Relaxed structures: Pnma CaTiO3(001) on I-42d ZnSnP2(110)

2 cells of CaTiO3(001) on 2 of ZnSnP2(110), with [010] along [1-10]; the film is strained by +4.5% and +3.6% in the plane and −2.5% along its normal. The learned potential PET-MAD placed the film on the substrate, for up to three pairs of terminations. DFT then relaxed up to 6 Å on each side of the interface, with the rest of the substrate held and the rest of the film rigid, and the same atoms of each slab alone.

The interface (28 Ca, 84 O, 48 P, 24 Sn, 28 Ti and 24 Zn atoms), relaxed in r2SCAN+rVV10:
236
Lattice="4.5909 6.5062 0 -9.2205 6.5062 0 0 0 56" pbc="T T F"
P 1.235 3.892 7.324
P -1.08 10.398 7.324
P -1.019 0.788 7.387
P -3.334 7.294 7.387
Sn -5.507 6.217 7.948
Sn 1.399 6.217 7.948
Zn -0.829 3.083 7.981
Zn -3.144 9.589 7.981
Zn 2.241 3.29 9.419
Zn -0.074 9.797 9.419
P -2.381 3.985 9.475
Sn -9.19 6.495 9.534
Sn -2.284 6.495 9.534
P -4.696 10.491 9.475
P -6.864 7.426 9.645
P 0.041 7.426 9.645
P -5.707 4.122 11.434
P 1.199 4.122 11.434
Sn -1.162 3.244 11.55
Zn -5.755 6.502 11.56
Zn 1.151 6.502 11.56
P -3.501 7.238 11.633
P 3.405 7.238 11.633
Sn -3.476 9.75 11.55
P -6.97 7.248 13.446
P -0.065 7.248 13.446
Zn 0 0 13.533
Sn -4.61 3.253 13.533
Sn 2.296 3.253 13.533
Zn -2.315 6.506 13.533
P -2.26 4.138 13.62
P -4.575 10.644 13.62
P -1.102 0.884 15.437
P -3.417 7.391 15.437
Zn -1.157 3.253 15.524
Sn -5.768 6.506 15.524
Sn 1.138 6.506 15.524
Zn -3.472 9.759 15.524
P 1.093 3.995 15.611
P -1.222 10.502 15.611
P -2.36 3.995 17.427
P -4.675 10.502 17.427
Sn 0 0 17.515
Zn -4.61 3.253 17.515
Zn 2.296 3.253 17.515
Sn -2.315 6.506 17.515
P -6.87 7.391 17.602
P 0.036 7.391 17.602
P -5.713 4.138 19.418
P 1.193 4.138 19.418
Sn -1.157 3.253 19.505
Zn -5.768 6.506 19.505
Zn 1.138 6.506 19.505
Sn -3.472 9.759 19.505
P -3.518 7.248 19.592
P 3.388 7.248 19.592
P -6.97 7.248 21.409
P -0.065 7.248 21.409
Zn 0 0 21.496
Sn -4.61 3.253 21.496
Sn 2.296 3.253 21.496
Zn -2.315 6.506 21.496
P -2.26 4.138 21.583
P -4.575 10.644 21.583
P -1.102 0.884 23.4
P -3.417 7.391 23.4
Zn -1.157 3.253 23.487
Sn -5.768 6.506 23.487
Sn 1.138 6.506 23.487
Zn -3.472 9.759 23.487
P 1.093 3.995 23.574
P -1.222 10.502 23.574
P -2.346 3.991 25.4
P -4.669 10.501 25.384
Zn -4.595 3.25 25.457
Sn -9.213 6.509 25.478
Sn -2.313 6.507 25.481
Zn -6.913 9.75 25.457
P -6.857 7.386 25.589
P 0.043 7.39 25.575
P -5.708 4.176 27.339
P 1.208 4.174 27.345
Sn -1.128 3.258 27.485
Zn 1.089 6.542 27.54
P -3.541 7.257 27.547
P 3.369 7.251 27.547
Sn -3.459 9.77 27.467
Zn -5.814 6.536 27.57
Sn 0.098 9.627 29.237
Zn -9.101 6.533 29.318
Zn -2.209 6.522 29.317
Sn -6.819 9.615 29.253
P -2.193 4.118 29.596
P -6.838 7.16 29.603
P 0.063 7.164 29.554
P -4.505 10.622 29.583
O 1.53 3.859 31.021
O -5.303 3.956 31.005
O -0.736 0.8 31.073
O -3.108 7.185 31.083
Ca 1.758 6.366 31.844
Ca -2.89 9.578 31.887
Ca -0.637 3.174 31.977
Ca -5.194 6.465 31.954
Ti -8.852 6.635 32.336
Ti -1.925 6.619 32.339
O -5.494 11.356 32.334
Ti -4.224 3.336 32.404
O -0.881 8.12 32.389
Ti -6.524 9.845 32.409
O -3.14 4.823 32.603
O -7.769 8.111 32.644
O -2.876 2.029 32.983
O -0.357 5.471 32.975
O -4.993 8.744 32.974
O -2.9 11.77 32.997
O -0.697 0.501 33.804
O -5.287 3.766 33.814
O -2.821 7.239 33.835
O 1.819 4 33.856
O -0.815 3.164 34.418
O -5.423 6.426 34.412
Ti -1.962 1.766 34.681
Ti -6.584 5.043 34.661
Ti 0.304 4.991 34.721
Ca -0.647 8.078 34.729
Ti -4.291 8.226 34.743
Ca -5.222 11.355 34.716
Ca 1.162 1.882 34.921
Ca -3.442 5.135 34.905
O 1.253 6.561 35.04
O -3.347 9.799 35.035
O -3.245 2.815 35.763
O -1.263 5.605 35.772
O -7.859 6.071 35.762
O -5.869 8.844 35.781
O -0.936 1.208 36.303
O 1.008 3.956 36.295
O -5.54 4.462 36.303
O -3.603 7.214 36.295
O -1.067 8.193 36.943
O -5.678 11.446 36.943
Ca -1.103 3.499 37.248
Ca -5.713 6.752 37.248
Ti -4.285 3.377 37.349
Ti -8.895 6.63 37.349
Ti -1.976 6.621 37.3
Ti -6.586 9.874 37.3
Ca 1.655 6.433 37.431
Ca -2.955 9.686 37.431
O -3.157 4.79 37.743
O -7.767 8.043 37.743
O -0.566 5.852 38.427
O 1.333 8.576 38.444
O -5.176 9.105 38.427
O -3.278 11.83 38.444
O 1.738 4.233 38.878
O 3.63 6.953 38.869
O -2.872 7.486 38.878
O -0.98 10.206 38.869
O -0.853 3.16 39.561
O -5.463 6.413 39.561
Ti -1.978 1.735 39.917
Ti -6.588 4.988 39.917
Ca -0.648 8.058 39.859
Ca -5.259 11.311 39.859
Ca 1.204 1.876 40.041
Ti 0.337 4.995 39.978
Ca -3.407 5.129 40.041
Ti -4.274 8.248 39.978
O 1.237 6.566 40.36
O -3.374 9.82 40.36
O -3.244 2.864 41.046
O -7.855 6.117 41.046
O -1.309 5.572 41.057
O -5.92 8.825 41.057
O -0.936 1.231 41.494
O 1.001 3.942 41.476
O -5.547 4.484 41.494
O -3.61 7.195 41.476
O -1.067 8.193 42.17
O -5.678 11.446 42.17
Ca -1.103 3.499 42.475
Ti -1.976 6.621 42.526
Ca -5.713 6.752 42.475
Ti -6.586 9.874 42.526
Ti -4.285 3.377 42.575
Ti -8.895 6.63 42.575
Ca 1.655 6.433 42.658
Ca -2.955 9.686 42.658
O -3.157 4.79 42.969
O -7.767 8.043 42.969
O -0.566 5.852 43.654
O 1.333 8.576 43.67
O -5.176 9.105 43.654
O -3.278 11.83 43.67
O 1.734 4.219 44.111
O 3.64 6.96 44.103
O -2.876 7.472 44.111
O -0.971 10.213 44.103
O -0.841 3.173 44.815
O -5.451 6.426 44.815
Ca -0.65 8.026 45.076
Ca -5.261 11.279 45.076
Ti -1.957 1.703 45.167
Ti -6.567 4.956 45.167
Ti 0.367 4.974 45.221
Ti -4.243 8.227 45.221
Ca 1.186 1.894 45.281
Ca -3.425 5.147 45.281
O 1.247 6.591 45.545
O -3.363 9.844 45.545
O -3.39 2.874 46.103
O -1.323 5.771 46.116
O -8 6.128 46.103
O -5.933 9.024 46.116
O -1.134 1.283 46.815
O 0.91 4.133 46.796
O -5.744 4.536 46.815
O -3.7 7.386 46.796
O 3.47 5.065 47.581
O -1.14 8.318 47.581
Ti -4.173 3.218 47.691
Ti -1.871 6.443 47.697
Ti -8.783 6.471 47.691
Ti -6.481 9.696 47.697
Ca 1.541 6.505 47.815
Ca -3.069 9.758 47.815
Ca -1.082 3.434 47.87
O -3.22 4.926 47.921
Ca -5.692 6.687 47.87
O -7.83 8.179 47.921
O -3.102 2.248 48.677
O -7.713 5.501 48.677
O -0.62 5.71 48.671
O -5.23 8.963 48.671

The strained slab of Pnma CaTiO3(001) alone (28 Ca, 84 O and 28 Ti atoms), relaxed in r2SCAN+rVV10:
140
Lattice="4.5909 6.5062 0 -9.2205 6.5062 0 0 0 30.72" pbc="T T F"
O -0.974 1.094 6.639
O 1.182 4.115 6.641
O -5.585 4.347 6.639
O -3.429 7.368 6.641
O -0.877 8.162 7.438
O -5.487 11.415 7.439
Ca -0.968 3.401 7.518
Ca 1.62 6.408 7.475
Ca -5.579 6.654 7.517
Ca -2.99 9.662 7.475
Ti -4.489 3.419 7.631
Ti -9.099 6.672 7.631
Ti -2.171 6.676 7.639
Ti -6.781 9.929 7.639
O -2.98 4.763 7.755
O -7.591 8.016 7.755
O -0.41 5.636 8.494
O 1.62 8.547 8.505
O -5.02 8.889 8.494
O -2.99 11.801 8.505
O 1.842 4.059 9.222
O 3.891 6.985 9.213
O -2.768 7.312 9.222
O -0.718 10.238 9.213
O -0.789 3.173 9.789
O -5.399 6.426 9.789
Ca -0.597 8.03 10.025
Ca -5.207 11.282 10.025
Ti -2.007 1.79 10.104
Ti -6.617 5.043 10.104
Ca 1.186 1.869 10.234
Ti 0.278 5.008 10.156
Ca -3.424 5.122 10.234
Ti -4.332 8.261 10.156
O 1.279 6.567 10.476
O -3.331 9.82 10.476
O -3.215 2.846 11.176
O -1.268 5.579 11.184
O -7.826 6.1 11.176
O -5.878 8.832 11.184
O -0.913 1.229 11.699
O 1.018 3.941 11.678
O -5.523 4.482 11.699
O -3.592 7.194 11.678
O -1.063 8.203 12.338
O -5.673 11.456 12.338
Ca -1.098 3.509 12.643
Ca -5.708 6.762 12.643
Ti -4.28 3.387 12.743
Ti -8.89 6.64 12.743
Ti -1.971 6.631 12.695
Ti -6.581 9.885 12.695
Ca 1.66 6.443 12.826
Ca -2.95 9.697 12.826
O -3.152 4.801 13.138
O -7.763 8.054 13.138
O -0.561 5.862 13.822
O 1.337 8.587 13.839
O -5.171 9.115 13.822
O -3.273 11.84 13.839
O 1.743 4.243 14.273
O 3.635 6.963 14.264
O -2.867 7.496 14.273
O -0.975 10.216 14.264
O -0.848 3.17 14.956
O -5.458 6.423 14.956
Ti -1.973 1.745 15.312
Ti -6.583 4.998 15.312
Ca -0.644 8.068 15.254
Ca -5.254 11.321 15.254
Ca 1.208 1.886 15.436
Ti 0.342 5.005 15.373
Ca -3.402 5.139 15.436
Ti -4.269 8.258 15.373
O 1.241 6.577 15.755
O -3.369 9.83 15.755
O -3.24 2.874 16.441
O -7.85 6.127 16.441
O -1.305 5.582 16.452
O -5.915 8.835 16.452
O -0.932 1.241 16.889
O 1.006 3.952 16.871
O -5.542 4.494 16.889
O -3.605 7.205 16.871
O -1.063 8.203 17.565
O -5.673 11.456 17.565
Ca -1.098 3.509 17.87
Ti -1.971 6.631 17.922
Ca -5.708 6.762 17.87
Ti -6.581 9.885 17.922
Ti -4.28 3.387 17.97
Ti -8.89 6.64 17.97
Ca 1.66 6.443 18.052
Ca -2.95 9.697 18.052
O -3.152 4.801 18.364
O -7.763 8.054 18.364
O -0.561 5.862 19.048
O -5.171 9.115 19.048
O 1.337 8.587 19.065
O -3.273 11.84 19.065
O 1.739 4.229 19.506
O 3.644 6.97 19.498
O -2.872 7.482 19.506
O -0.966 10.223 19.498
O -0.836 3.184 20.21
O -5.446 6.437 20.21
Ca -0.646 8.036 20.471
Ca -5.256 11.289 20.471
Ti -1.952 1.713 20.562
Ti -6.563 4.966 20.562
Ti 0.372 4.984 20.616
Ti -4.238 8.238 20.616
Ca 1.19 1.904 20.676
Ca -3.42 5.157 20.676
O 1.252 6.601 20.94
O -3.358 9.854 20.94
O -3.385 2.885 21.498
O -1.318 5.782 21.511
O -7.995 6.138 21.498
O -5.928 9.035 21.511
O -1.129 1.294 22.21
O 0.915 4.143 22.191
O -5.739 4.547 22.21
O -3.696 7.396 22.191
O 3.475 5.075 22.976
O -1.135 8.328 22.976
Ti -4.168 3.228 23.085
Ti -8.778 6.481 23.085
Ti -1.866 6.453 23.092
Ti -6.476 9.707 23.092
Ca 1.546 6.516 23.21
Ca -3.064 9.769 23.21
Ca -1.077 3.444 23.265
O -3.215 4.937 23.316
Ca -5.687 6.697 23.265
O -7.825 8.19 23.316
O -3.098 2.258 24.072
O -7.708 5.511 24.072
O -0.615 5.72 24.066
O -5.226 8.973 24.066
